Relaxed crystal structures

MgAl2GeN4 (I-42m), relaxed in PBE0:
{"group": "I-42m", "cell": {"a": 4.498, "c": 8.699}, "sites": [["Mg", "2a", 0, 0, 0], ["Al", "4d", 0, 0.5, 0.25], ["Ge", "2b", 0, 0, 0.5], ["N", "8i", 0.2314, 0.2314, 0.3688]]}
